Relaxed structures from a DFT study of F at the coincidence interface of Mo(110) with N-terminated TiN(111)

They can include metastable forms and reference structures, such as a clean host or a free molecule. Learned potentials proposed many of the starting structures, and made any amorphous part.

A periodic cell (FMo82N52Ti39), relaxed in r2SCAN with the first 40 atoms held:
174
Lattice="7.2762 2.5725 0 -1.819 12.8626 0 -0.2757 -3.5504 21.373" pbc="T T T"
Ti 0.015 -1.74 17.378
Ti 2.944 -1.738 17.407
Ti 1.447 0.794 17.412
Ti 4.363 0.821 17.388
Ti 2.827 3.326 17.446
Ti 5.783 3.336 17.439
Ti 4.052 11.103 17.44
Ti -0.108 3.313 17.484
Ti 4.223 5.902 17.507
Ti -0.28 8.522 17.497
Ti 1.272 5.947 17.57
Ti 2.655 8.497 17.606
Ti 5.615 8.504 17.551
N -0.018 -0.075 18.58
N 2.939 -0.001 18.638
N 1.364 2.379 18.619
N 4.292 2.438 18.578
N 1.493 -2.5 18.743
N 5.896 0.07 18.739
N 2.763 4.922 18.721
N 5.657 4.893 18.734
N -0.099 4.889 18.769
N 4.308 7.502 18.804
N 2.532 10.395 18.79
N 5.403 10.395 18.83
N 1.118 7.726 18.938
Mo 1.327 3.854 20.045
Mo 0.167 -1.526 20.117
Mo 2.932 -1.48 20.129
Mo 4.039 3.883 20.07
Mo 5.771 6.43 20.092
Mo 2.882 6.502 20.074
Mo -0.609 1.146 20.228
Mo 2.06 1.147 20.243
Mo 4.737 1.131 20.185
Mo -0.511 8.806 20.2
Mo 3.935 11.397 20.162
Mo 0.17 6.25 20.304
Mo 4.79 8.903 20.287
Mo 2.164 9.014 20.381
Mo 1.469 3.44 1.013
Mo 4.181 3.446 1.039
Mo 6 6.034 0.974
Mo 0.534 6.056 1.011
Mo 3.254 6.055 0.974
Mo 2.373 8.619 1.023
Mo 5.084 8.639 1.017
Mo 2.341 0.889 1.083
Mo 6.905 3.443 1.05
Mo -0.375 8.592 1.104
Mo -1.288 11.187 1.121
Mo 1.449 11.166 1.13
Mo 4.18 11.159 1.113
Mo 3.268 13.775 1.153
Mo 0.511 2.183 3.283
Mo 3.232 2.184 3.31
Mo 5.965 2.183 3.314
Mo -0.356 4.747 3.265
Mo 2.361 4.75 3.27
Mo 5.069 4.752 3.272
Mo 1.475 7.312 3.288
Mo 4.198 7.316 3.266
Mo 0.541 9.877 3.324
Mo 3.28 9.881 3.312
Mo 6.013 9.878 3.303
Mo -0.394 12.462 3.312
Mo 2.339 12.461 3.33
Mo 5.081 12.456 3.338
Mo 2.343 0.889 5.52
Mo 1.449 3.465 5.526
Mo 4.151 3.466 5.537
Mo 6.89 3.456 5.498
Mo 0.558 6.024 5.518
Mo 3.278 6.031 5.515
Mo 6 6.046 5.5
Mo -0.37 8.588 5.529
Mo 2.366 8.596 5.514
Mo 5.095 8.6 5.506
Mo -1.299 11.157 5.517
Mo 1.428 11.16 5.519
Mo 4.164 11.165 5.529
Mo 3.242 13.735 5.524
Mo 1.374 -0.451 7.732
Mo 0.497 2.118 7.696
Mo 5.91 2.128 7.726
Mo 5.162 4.821 7.727
Mo 4.236 7.36 7.733
Mo 3.283 2.148 7.788
Mo -0.281 4.777 7.754
Mo 2.403 4.79 7.816
Mo -1.233 7.304 7.765
Mo 1.504 7.329 7.751
Mo 0.508 9.861 7.772
Mo 3.273 9.864 7.765
Mo 2.279 12.428 7.755
Mo 5.026 12.42 7.775
F 2.805 3.42 9.346
Mo 5.545 8.44 10.043
Mo -0.21 8.463 10.045
Mo 1.301 11.05 10.016
Mo 4.19 11.02 10.026
Mo -1.573 11.088 10.037
Mo 1.522 0.701 10.071
Mo 4.586 0.729 10.09
Mo -0.096 3.267 10.086
Mo 5.799 3.274 10.087
Mo 4.17 5.929 10.089
Mo 1.168 5.957 10.08
Mo 2.674 8.477 10.054
N 3.027 -0.064 11.285
N 0.023 -0.05 11.305
N 1.354 2.496 11.318
N 4.377 2.494 11.335
N -0.229 5.063 11.34
N 5.684 5.102 11.292
N -0.192 10.196 11.326
N 2.708 10.197 11.342
N 5.61 10.175 11.347
N 4.181 12.759 11.315
N 2.717 5.151 11.353
N 1.233 7.649 11.377
N 4.138 7.638 11.367
Ti 2.882 1.725 12.433
Ti 4.226 4.207 12.438
Ti 1.525 -0.915 12.526
Ti 5.859 1.638 12.522
Ti -0.092 1.665 12.538
Ti 1.359 4.2 12.467
Ti 2.634 11.932 12.55
Ti -0.195 6.762 12.622
Ti 2.725 6.793 12.605
Ti 5.663 6.789 12.611
Ti -1.706 9.344 12.573
Ti 1.228 9.349 12.611
Ti 4.155 9.344 12.617
N 1.452 0.793 13.707
N 4.395 0.786 13.718
N 2.825 3.364 13.727
N 5.754 3.356 13.737
N 0.082 -1.799 13.753
N -0.112 3.359 13.762
N 1.276 5.92 13.799
N 4.209 5.92 13.781
N -0.233 8.483 13.805
N 2.692 8.499 13.833
N 5.62 8.49 13.82
N 1.178 11.07 13.764
N 4.11 11.059 13.785
Ti 0.004 -0.08 14.982
Ti 2.948 -0.076 14.976
Ti 5.887 -0.091 15.006
Ti 1.37 2.478 14.976
Ti 4.335 2.492 14.973
Ti 5.697 5.047 15.005
Ti 2.76 5.055 15.02
Ti -0.282 10.202 15.033
Ti -0.17 5.044 15.061
Ti 1.243 7.636 15.11
Ti 4.169 7.64 15.1
Ti 2.654 10.2 15.06
Ti 5.597 10.194 15.077
N 1.485 -0.921 16.186
N 4.419 -0.918 16.218
N -0.07 1.633 16.201
N 2.875 1.645 16.176
N 5.817 1.647 16.174
N 4.262 4.2 16.232
N 1.32 4.203 16.277
N -0.205 6.766 16.339
N 2.725 6.768 16.338
N 5.663 6.767 16.303
N 4.125 9.347 16.341
N -1.736 9.355 16.254
N 1.207 9.352 16.307

A periodic cell (FMo82N52Ti39), relaxed in r2SCAN with the first 40 atoms held:
174
Lattice="7.2762 2.5725 0 -1.819 12.8626 0 -0.2757 -3.5504 21.373" pbc="T T T"
Ti 0.015 -1.74 17.378
Ti 2.944 -1.738 17.407
Ti 1.447 0.794 17.412
Ti 4.363 0.821 17.388
Ti 2.827 3.326 17.446
Ti 5.783 3.336 17.439
Ti 4.052 11.103 17.44
Ti -0.108 3.313 17.484
Ti 4.223 5.902 17.507
Ti -0.28 8.522 17.497
Ti 1.272 5.947 17.57
Ti 2.655 8.497 17.606
Ti 5.615 8.504 17.551
N -0.018 -0.075 18.58
N 2.939 -0.001 18.638
N 1.364 2.379 18.619
N 4.292 2.438 18.578
N 1.493 -2.5 18.743
N 5.896 0.07 18.739
N 2.763 4.922 18.721
N 5.657 4.893 18.734
N -0.099 4.889 18.769
N 4.308 7.502 18.804
N 2.532 10.395 18.79
N 5.403 10.395 18.83
N 1.118 7.726 18.938
Mo 1.327 3.854 20.045
Mo 0.167 -1.526 20.117
Mo 2.932 -1.48 20.129
Mo 4.039 3.883 20.07
Mo 5.771 6.43 20.092
Mo 2.882 6.502 20.074
Mo -0.609 1.146 20.228
Mo 2.06 1.147 20.243
Mo 4.737 1.131 20.185
Mo -0.511 8.806 20.2
Mo 3.935 11.397 20.162
Mo 0.17 6.25 20.304
Mo 4.79 8.903 20.287
Mo 2.164 9.014 20.381
Mo 1.48 3.44 1.014
Mo 4.194 3.445 1.042
Mo 6.012 6.036 0.975
Mo 0.546 6.059 1.006
Mo 3.266 6.054 0.975
Mo 2.384 8.62 1.02
Mo 5.095 8.638 1.019
Mo 2.352 0.89 1.083
Mo 6.917 3.443 1.052
Mo -0.364 8.593 1.104
Mo -1.275 11.188 1.125
Mo 1.459 11.167 1.13
Mo 4.193 11.161 1.112
Mo 3.281 13.773 1.15
Mo 0.536 2.186 3.283
Mo 3.261 2.185 3.301
Mo 5.995 2.187 3.319
Mo -0.333 4.75 3.262
Mo 2.384 4.755 3.265
Mo 5.098 4.753 3.283
Mo 1.497 7.315 3.288
Mo 4.222 7.32 3.269
Mo 0.565 9.882 3.323
Mo 3.301 9.882 3.311
Mo 6.037 9.882 3.3
Mo -0.373 12.468 3.318
Mo 2.364 12.463 3.324
Mo 5.1 12.46 3.34
Mo 2.376 0.883 5.504
Mo 1.484 3.48 5.5
Mo 4.213 3.474 5.52
Mo 6.917 3.464 5.545
Mo 0.583 6.035 5.505
Mo 3.32 6.036 5.519
Mo 6.037 6.041 5.515
Mo -0.343 8.6 5.529
Mo 2.397 8.594 5.516
Mo 5.129 8.607 5.506
Mo -1.267 11.162 5.525
Mo 1.468 11.16 5.518
Mo 4.197 11.166 5.52
Mo 3.286 13.75 5.53
Mo 1.413 -0.445 7.731
Mo 3.268 2.12 7.703
Mo 0.658 2.259 7.726
Mo -0.26 4.808 7.723
Mo 4.282 7.35 7.739
Mo 2.332 12.414 7.744
Mo 6.05 2.146 7.782
Mo 2.504 4.79 7.756
Mo 5.176 4.795 7.814
Mo -1.212 7.309 7.76
Mo 1.551 7.328 7.753
Mo 0.543 9.855 7.778
Mo 3.303 9.876 7.769
Mo 5.062 12.442 7.77
F 5.661 3.441 9.339
Mo 1.176 5.88 10.046
Mo -0.209 8.45 10.037
Mo 4.18 11.04 10.021
Mo 1.315 11.082 10.034
Mo 1.465 0.706 10.083
Mo 4.469 0.709 10.063
Mo 2.843 3.266 10.092
Mo -0.179 3.36 10.082
Mo 4.087 5.966 10.087
Mo 2.673 8.465 10.052
Mo 5.566 8.479 10.055
Mo -1.599 11.03 10.083
N 0.03 -0.077 11.324
N 2.962 -0.058 11.301
N 1.341 2.54 11.28
N 4.294 2.492 11.315
N 2.689 5.08 11.336
N 5.644 5.156 11.339
N -0.192 10.18 11.328
N 2.705 10.191 11.337
N 4.13 12.783 11.298
N -0.231 5.08 11.363
N 1.228 7.608 11.354
N 4.136 7.659 11.378
N 5.602 10.195 11.35
Ti -0.121 1.64 12.42
Ti 5.816 1.717 12.426
Ti 1.51 -0.939 12.516
Ti 2.838 1.662 12.525
Ti 4.284 4.203 12.454
Ti 2.624 11.934 12.538
Ti 1.308 4.232 12.594
Ti -0.203 6.775 12.626
Ti 2.72 6.772 12.618
Ti 5.639 6.799 12.595
Ti 1.213 9.345 12.595
Ti -1.726 9.353 12.572
Ti 4.144 9.351 12.622
N 0.047 -1.791 13.729
N 1.411 0.78 13.726
N 4.378 0.791 13.707
N 2.817 3.357 13.739
N 5.76 3.363 13.708
N -0.136 3.35 13.763
N 1.265 5.928 13.816
N 4.201 5.924 13.79
N -0.246 8.489 13.802
N 2.682 8.487 13.818
N 5.61 8.508 13.835
N 1.183 11.059 13.771
N 4.098 11.067 13.783
Ti -0.006 -0.081 14.969
Ti 2.936 -0.09 14.987
Ti 5.868 -0.081 14.993
Ti 1.356 2.474 14.984
Ti 4.313 2.492 14.974
Ti 2.755 5.045 15.025
Ti 5.695 5.056 14.993
Ti -0.282 10.2 15.028
Ti -0.18 5.061 15.076
Ti 1.239 7.621 15.102
Ti 4.161 7.646 15.104
Ti 2.65 10.199 15.06
Ti 5.586 10.205 15.083
N 1.473 -0.924 16.183
N 4.415 -0.922 16.216
N -0.08 1.63 16.203
N 2.87 1.64 16.175
N 5.81 1.65 16.17
N 4.263 4.201 16.232
N 1.315 4.202 16.278
N -0.212 6.775 16.343
N 2.723 6.769 16.341
N 5.659 6.766 16.303
N 1.203 9.347 16.304
N 4.123 9.347 16.342
N -1.745 9.365 16.251

A periodic cell (FMo82N52Ti39), relaxed in r2SCAN with the first 40 atoms held:
174
Lattice="7.2762 2.5725 0 -1.819 12.8626 0 -0.2757 -3.5504 21.373" pbc="T T T"
Ti 0.015 -1.74 17.378
Ti 2.944 -1.738 17.407
Ti 1.447 0.794 17.412
Ti 4.363 0.821 17.388
Ti 2.827 3.326 17.446
Ti 5.783 3.336 17.439
Ti 4.052 11.103 17.44
Ti -0.108 3.313 17.484
Ti 4.223 5.902 17.507
Ti -0.28 8.522 17.497
Ti 1.272 5.947 17.57
Ti 2.655 8.497 17.606
Ti 5.615 8.504 17.551
N -0.018 -0.075 18.58
N 2.939 -0.001 18.638
N 1.364 2.379 18.619
N 4.292 2.438 18.578
N 1.493 -2.5 18.743
N 5.896 0.07 18.739
N 2.763 4.922 18.721
N 5.657 4.893 18.734
N -0.099 4.889 18.769
N 4.308 7.502 18.804
N 2.532 10.395 18.79
N 5.403 10.395 18.83
N 1.118 7.726 18.938
Mo 1.327 3.854 20.045
Mo 0.167 -1.526 20.117
Mo 2.932 -1.48 20.129
Mo 4.039 3.883 20.07
Mo 5.771 6.43 20.092
Mo 2.882 6.502 20.074
Mo -0.609 1.146 20.228
Mo 2.06 1.147 20.243
Mo 4.737 1.131 20.185
Mo -0.511 8.806 20.2
Mo 3.935 11.397 20.162
Mo 0.17 6.25 20.304
Mo 4.79 8.903 20.287
Mo 2.164 9.014 20.381
Mo 1.456 3.442 1.01
Mo 4.17 3.446 1.037
Mo 5.989 6.036 0.973
Mo 0.521 6.058 1.01
Mo 3.241 6.054 0.976
Mo 2.361 8.62 1.022
Mo 5.071 8.638 1.02
Mo 2.33 0.889 1.085
Mo 6.893 3.444 1.052
Mo -0.389 8.594 1.106
Mo -1.3 11.187 1.121
Mo 1.436 11.168 1.131
Mo 4.168 11.16 1.112
Mo 3.255 13.774 1.149
Mo 0.482 2.183 3.29
Mo 3.203 2.181 3.303
Mo 5.943 2.18 3.307
Mo -0.381 4.744 3.269
Mo 2.332 4.751 3.257
Mo 5.043 4.751 3.273
Mo 1.448 7.31 3.285
Mo 4.176 7.315 3.269
Mo 0.519 9.877 3.325
Mo 3.255 9.877 3.315
Mo 5.991 9.875 3.302
Mo -0.419 12.46 3.315
Mo 2.318 12.459 3.33
Mo 5.056 12.451 3.339
Mo 2.299 0.876 5.516
Mo 1.386 3.459 5.54
Mo 4.128 3.463 5.494
Mo 6.861 3.461 5.509
Mo 0.517 6.019 5.513
Mo 3.237 6.04 5.5
Mo 5.964 6.031 5.532
Mo -0.402 8.591 5.526
Mo 2.329 8.592 5.512
Mo 5.068 8.59 5.52
Mo -1.337 11.158 5.515
Mo 1.396 11.161 5.527
Mo 4.137 11.154 5.529
Mo 3.211 13.73 5.518
Mo 1.324 -0.445 7.736
Mo 3.142 2.131 7.729
Mo 5.886 2.128 7.718
Mo 5.002 4.689 7.684
Mo 2.384 4.805 7.734
Mo 1.455 7.34 7.741
Mo 0.531 2.156 7.793
Mo -0.378 4.782 7.814
Mo -1.282 7.305 7.763
Mo 4.204 7.334 7.763
Mo 0.478 9.849 7.769
Mo 3.247 9.861 7.769
Mo 2.242 12.414 7.765
Mo 4.99 12.423 7.77
F -0.069 3.393 9.345
Mo 4.619 0.803 10.047
Mo 2.653 8.433 10.04
Mo -0.213 8.48 10.048
Mo 1.31 11.028 10.017
Mo 4.186 11.033 10.034
Mo -1.584 11.056 10.013
Mo 1.651 0.711 10.096
Mo 2.86 3.273 10.097
Mo 5.84 3.264 10.074
Mo 4.243 5.834 10.086
Mo 1.248 5.928 10.09
Mo 5.539 8.52 10.078
N 0.091 -0.05 11.278
N 3.087 -0.089 11.304
N 1.444 2.489 11.349
N 4.357 2.525 11.318
N 2.752 5.092 11.308
N 5.693 5.062 11.326
N 4.139 7.617 11.341
N -0.185 10.206 11.331
N 2.714 10.176 11.338
N 4.183 12.773 11.31
N -0.202 5.141 11.363
N 1.235 7.63 11.367
N 5.612 10.216 11.371
Ti -0.05 1.725 12.443
Ti 1.533 -0.917 12.539
Ti 2.921 1.651 12.537
Ti 5.875 1.666 12.523
Ti 1.299 4.204 12.457
Ti 5.711 6.765 12.481
Ti 4.257 4.232 12.556
Ti -0.19 6.783 12.611
Ti 2.746 6.783 12.621
Ti -1.69 9.349 12.588
Ti 1.24 9.342 12.609
Ti 4.163 9.333 12.614
Ti 2.656 11.923 12.55
N 0.074 -1.788 13.745
N 1.464 0.788 13.718
N 4.431 0.779 13.741
N -0.106 3.364 13.748
N 5.793 3.37 13.717
N 2.82 3.358 13.758
N 1.285 5.918 13.792
N 4.232 5.929 13.78
N -0.223 8.497 13.82
N 2.702 8.48 13.819
N 5.63 8.485 13.804
N 1.191 11.063 13.766
N 4.123 11.053 13.787
Ti 0.016 -0.067 14.97
Ti 2.966 -0.088 14.991
Ti 5.887 -0.088 15.011
Ti 1.393 2.478 14.975
Ti 4.347 2.492 14.987
Ti 2.761 5.044 15.033
Ti 5.712 5.051 14.996
Ti -0.278 10.204 15.033
Ti -0.166 5.056 15.056
Ti 1.25 7.632 15.107
Ti 4.178 7.624 15.085
Ti 2.666 10.189 15.055
Ti 5.6 10.209 15.08
N 1.488 -0.917 16.188
N 4.427 -0.926 16.22
N -0.065 1.637 16.202
N 2.882 1.642 16.179
N 5.829 1.65 16.177
N 4.271 4.204 16.229
N 1.319 4.202 16.277
N -0.204 6.768 16.337
N 2.728 6.769 16.338
N 5.668 6.768 16.301
N 4.132 9.338 16.337
N -1.733 9.36 16.256
N 1.208 9.352 16.307

A periodic cell (FMo82N52Ti39), relaxed in r2SCAN with the first 40 atoms held:
174
Lattice="7.2762 2.5725 0 -1.819 12.8626 0 -0.2757 -3.5504 21.373" pbc="T T T"
Ti 0.015 -1.74 17.378
Ti 2.944 -1.738 17.407
Ti 1.447 0.794 17.412
Ti 4.363 0.821 17.388
Ti 2.827 3.326 17.446
Ti 5.783 3.336 17.439
Ti 4.052 11.103 17.44
Ti -0.108 3.313 17.484
Ti 4.223 5.902 17.507
Ti -0.28 8.522 17.497
Ti 1.272 5.947 17.57
Ti 2.655 8.497 17.606
Ti 5.615 8.504 17.551
N -0.018 -0.075 18.58
N 2.939 -0.001 18.638
N 1.364 2.379 18.619
N 4.292 2.438 18.578
N 1.493 -2.5 18.743
N 5.896 0.07 18.739
N 2.763 4.922 18.721
N 5.657 4.893 18.734
N -0.099 4.889 18.769
N 4.308 7.502 18.804
N 2.532 10.395 18.79
N 5.403 10.395 18.83
N 1.118 7.726 18.938
Mo 1.327 3.854 20.045
Mo 0.167 -1.526 20.117
Mo 2.932 -1.48 20.129
Mo 4.039 3.883 20.07
Mo 5.771 6.43 20.092
Mo 2.882 6.502 20.074
Mo -0.609 1.146 20.228
Mo 2.06 1.147 20.243
Mo 4.737 1.131 20.185
Mo -0.511 8.806 20.2
Mo 3.935 11.397 20.162
Mo 0.17 6.25 20.304
Mo 4.79 8.903 20.287
Mo 2.164 9.014 20.381
Mo 1.493 3.441 1.014
Mo 4.207 3.444 1.043
Mo 6.025 6.034 0.976
Mo 0.558 6.056 1.008
Mo 3.279 6.055 0.97
Mo 2.396 8.62 1.02
Mo 5.107 8.637 1.018
Mo 2.366 0.889 1.085
Mo 6.931 3.442 1.054
Mo -0.348 8.592 1.102
Mo -1.262 11.187 1.12
Mo 1.473 11.167 1.133
Mo 4.205 11.162 1.111
Mo 3.294 13.773 1.151
Mo 0.567 2.186 3.295
Mo 3.286 2.187 3.304
Mo 6.027 2.187 3.312
Mo -0.308 4.753 3.264
Mo 2.409 4.756 3.263
Mo 5.122 4.755 3.278
Mo 1.522 7.319 3.284
Mo 4.245 7.321 3.267
Mo 0.585 9.886 3.325
Mo 3.326 9.885 3.309
Mo 6.06 9.882 3.298
Mo -0.341 12.47 3.325
Mo 2.387 12.47 3.331
Mo 5.128 12.46 3.33
Mo -0.297 0.9 5.526
Mo 1.52 3.476 5.512
Mo 4.25 3.484 5.5
Mo 0.616 6.042 5.502
Mo 3.346 6.044 5.508
Mo 6.08 6.045 5.516
Mo -0.308 8.599 5.519
Mo 2.425 8.605 5.517
Mo 5.161 8.605 5.507
Mo -1.222 11.176 5.532
Mo 1.502 11.16 5.526
Mo 4.239 11.164 5.516
Mo 3.325 13.741 5.509
Mo 2.409 0.89 5.553
Mo 6.046 2.13 7.714
Mo 3.426 2.257 7.717
Mo -0.216 4.799 7.724
Mo 2.518 4.821 7.722
Mo 1.573 7.331 7.749
Mo 4.329 7.349 7.74
Mo 2.38 12.419 7.741
Mo 1.548 -0.436 7.783
Mo 0.668 2.225 7.809
Mo 5.282 4.8 7.762
Mo -1.18 7.321 7.764
Mo 0.579 9.881 7.779
Mo 3.34 9.865 7.776
Mo 5.117 12.42 7.753
F 1.242 0.893 9.328
Mo -0.218 8.46 10.03
Mo 2.671 8.453 10.044
Mo 4.198 11.071 10.033
Mo 4.41 0.713 10.081
Mo 5.789 3.265 10.106
Mo -0.264 3.405 10.091
Mo 2.754 3.359 10.076
Mo 1.194 5.912 10.057
Mo 4.097 5.887 10.051
Mo 5.562 8.464 10.055
Mo -1.69 10.999 10.051
Mo 1.298 11.04 10.077
N -0.041 -0.09 11.317
N 2.961 -0.076 11.318
N 4.279 2.547 11.269
N 1.301 2.589 11.327
N 5.615 5.094 11.331
N -0.232 10.2 11.314
N 2.706 10.174 11.336
N 5.601 10.189 11.345
N 4.076 12.791 11.305
N -0.233 5.1 11.375
N 2.687 5.093 11.357
N 1.22 7.625 11.357
N 4.128 7.62 11.355
Ti 1.466 -0.858 12.424
Ti -0.064 1.638 12.442
Ti 2.811 1.642 12.406
Ti 5.768 1.651 12.519
Ti 2.614 11.913 12.517
Ti 1.284 4.24 12.577
Ti 4.234 4.242 12.582
Ti -0.214 6.782 12.634
Ti 2.712 6.786 12.623
Ti 5.633 6.778 12.609
Ti 4.132 9.35 12.605
Ti -1.738 9.357 12.563
Ti 1.195 9.356 12.596
N 0.031 -1.786 13.719
N 1.419 0.79 13.698
N 4.341 0.777 13.726
N 2.794 3.35 13.741
N 5.751 3.356 13.72
N 1.152 11.069 13.746
N -0.144 3.356 13.774
N 1.256 5.945 13.832
N 4.19 5.933 13.808
N -0.256 8.496 13.801
N 2.67 8.494 13.815
N 5.6 8.498 13.82
N 4.104 11.057 13.79
Ti -0.027 -0.082 14.969
Ti 2.93 -0.091 14.974
Ti 5.856 -0.093 15.002
Ti 1.354 2.483 14.975
Ti 4.3 2.489 14.981
Ti 5.69 5.047 14.998
Ti 2.745 5.062 15.04
Ti -0.301 10.209 15.015
Ti -0.188 5.07 15.083
Ti 1.229 7.632 15.111
Ti 4.157 7.629 15.094
Ti 2.651 10.197 15.055
Ti 5.583 10.206 15.083
N 1.468 -0.92 16.179
N 4.404 -0.925 16.212
N -0.078 1.63 16.203
N 2.86 1.637 16.177
N 5.805 1.645 16.169
N 4.258 4.201 16.235
N -1.749 9.362 16.249
N 1.311 4.201 16.279
N -0.213 6.776 16.346
N 2.717 6.777 16.346
N 5.657 6.767 16.307
N 4.122 9.342 16.339
N 1.195 9.358 16.301

A periodic cell (FMo83N52Ti39), relaxed in r2SCAN with the first 40 atoms held:
175
Lattice="7.2762 2.5725 0 -1.819 12.8626 0 -0.2757 -3.5504 21.373" pbc="T T T"
Ti 0.015 -1.74 17.378
Ti 2.944 -1.738 17.407
Ti 1.447 0.794 17.412
Ti 4.363 0.821 17.388
Ti 2.827 3.326 17.446
Ti 5.783 3.336 17.439
Ti 4.052 11.103 17.44
Ti -0.108 3.313 17.484
Ti 4.223 5.902 17.507
Ti -0.28 8.522 17.497
Ti 1.272 5.947 17.57
Ti 2.655 8.497 17.606
Ti 5.615 8.504 17.551
N -0.018 -0.075 18.58
N 2.939 -0.001 18.638
N 1.364 2.379 18.619
N 4.292 2.438 18.578
N 1.493 -2.5 18.743
N 5.896 0.07 18.739
N 2.763 4.922 18.721
N 5.657 4.893 18.734
N -0.099 4.889 18.769
N 4.308 7.502 18.804
N 2.532 10.395 18.79
N 5.403 10.395 18.83
N 1.118 7.726 18.938
Mo 1.327 3.854 20.045
Mo 0.167 -1.526 20.117
Mo 2.932 -1.48 20.129
Mo 4.039 3.883 20.07
Mo 5.771 6.43 20.092
Mo 2.882 6.502 20.074
Mo -0.609 1.146 20.228
Mo 2.06 1.147 20.243
Mo 4.737 1.131 20.185
Mo -0.511 8.806 20.2
Mo 3.935 11.397 20.162
Mo 0.17 6.25 20.304
Mo 4.79 8.903 20.287
Mo 2.164 9.014 20.381
Mo 1.459 3.441 0.996
Mo 4.171 3.443 1.022
Mo 6.898 3.44 1.037
Mo 5.989 6.036 0.96
Mo 0.521 6.059 0.995
Mo 3.24 6.056 0.963
Mo 2.36 8.62 1.012
Mo 5.068 8.639 1.005
Mo 2.336 0.886 1.07
Mo -0.387 8.591 1.098
Mo -1.295 11.181 1.107
Mo 1.44 11.165 1.122
Mo 4.17 11.158 1.101
Mo 3.262 13.772 1.139
Mo 0.486 2.175 3.247
Mo -0.383 4.75 3.236
Mo 5.044 4.749 3.248
Mo 2.333 4.756 3.235
Mo 4.17 7.32 3.239
Mo 3.214 2.178 3.274
Mo 5.948 2.168 3.281
Mo 1.449 7.313 3.269
Mo 0.524 9.871 3.307
Mo 3.259 9.873 3.298
Mo 5.991 9.877 3.283
Mo 2.328 12.446 3.308
Mo 5.06 12.446 3.325
Mo -0.411 12.451 3.293
Mo 2.331 0.858 5.466
Mo 1.41 3.47 5.452
Mo 4.134 3.465 5.462
Mo 6.869 3.456 5.458
Mo 0.506 6.029 5.489
Mo 3.232 6.032 5.481
Mo 5.947 6.043 5.454
Mo -0.403 8.585 5.514
Mo 2.331 8.586 5.494
Mo 5.061 8.592 5.487
Mo -1.327 11.145 5.487
Mo 1.411 11.151 5.503
Mo 4.139 11.153 5.516
Mo 3.219 13.726 5.5
Mo 0.523 2.15 7.483
Mo 1.373 -0.503 7.681
Mo 3.193 2.136 7.699
Mo 5.893 2.119 7.68
Mo 4.977 4.717 7.673
Mo -0.374 4.776 7.726
Mo 2.35 4.766 7.72
Mo 1.461 7.324 7.742
Mo 4.189 7.338 7.697
Mo 0.491 9.835 7.748
Mo 3.249 9.861 7.748
Mo -1.28 7.308 7.755
Mo 2.252 12.408 7.764
Mo 4.989 12.421 7.763
F 0.07 1.681 9.435
Mo 1.83 0.68 10.045
Mo 4.248 5.857 10.048
Mo 2.703 8.454 10.04
Mo 5.538 8.499 10.044
Mo 1.305 10.983 10.001
Mo 4.187 11.043 10.026
Mo -1.553 11.115 9.986
Mo 4.607 0.796 10.069
Mo 5.687 3.184 10.134
Mo 2.823 3.333 10.062
Mo 1.281 5.925 10.088
Mo -0.207 8.477 10.056
Mo -0.074 3.616 10.171
N 3.103 -0.138 11.319
N 0.097 -0.044 11.257
N 1.415 2.504 11.318
N 5.734 5.105 11.315
N -0.198 10.211 11.321
N 2.716 10.178 11.337
N 4.194 12.77 11.301
N 4.28 2.506 11.375
N 2.78 5.107 11.351
N -0.22 5.192 11.39
N 1.244 7.635 11.367
N 4.153 7.618 11.354
N 5.61 10.193 11.35
Ti 5.877 1.639 12.525
Ti -0.047 1.664 12.508
Ti 1.516 -0.933 12.553
Ti 2.909 1.68 12.577
Ti 1.336 4.234 12.578
Ti 4.277 4.269 12.59
Ti -0.192 6.774 12.65
Ti 2.738 6.802 12.617
Ti 5.665 6.782 12.616
Ti -1.69 9.34 12.576
Ti 4.163 9.345 12.615
Ti 1.238 9.352 12.601
Ti 2.642 11.918 12.56
N 0.068 -1.798 13.749
N 1.459 0.784 13.728
N 4.411 0.779 13.742
N 5.791 3.361 13.73
N -0.103 3.367 13.78
N 2.835 3.368 13.771
N 1.287 5.936 13.824
N 4.22 5.944 13.813
N -0.224 8.491 13.808
N 2.7 8.494 13.825
N 5.624 8.502 13.833
N 1.191 11.061 13.775
N 4.122 11.059 13.787
Ti 0.009 -0.068 14.975
Ti 2.956 -0.091 14.996
Ti 5.883 -0.087 15.007
Ti 1.379 2.48 14.985
Ti 4.347 2.489 14.988
Ti 2.771 5.058 15.037
Ti 5.725 5.059 15.006
Ti -0.279 10.205 15.023
Ti -0.164 5.066 15.081
Ti 1.245 7.641 15.11
Ti 4.178 7.632 15.097
Ti 2.664 10.195 15.061
Ti 5.596 10.211 15.085
N 1.484 -0.921 16.19
N 4.425 -0.923 16.219
N -0.063 1.634 16.212
N 2.882 1.642 16.183
N 5.825 1.648 16.179
N 4.274 4.204 16.235
N 1.323 4.206 16.282
N -0.205 6.775 16.347
N 2.725 6.772 16.342
N 5.667 6.772 16.309
N 4.129 9.342 16.34
N -1.734 9.363 16.255
N 1.205 9.355 16.307
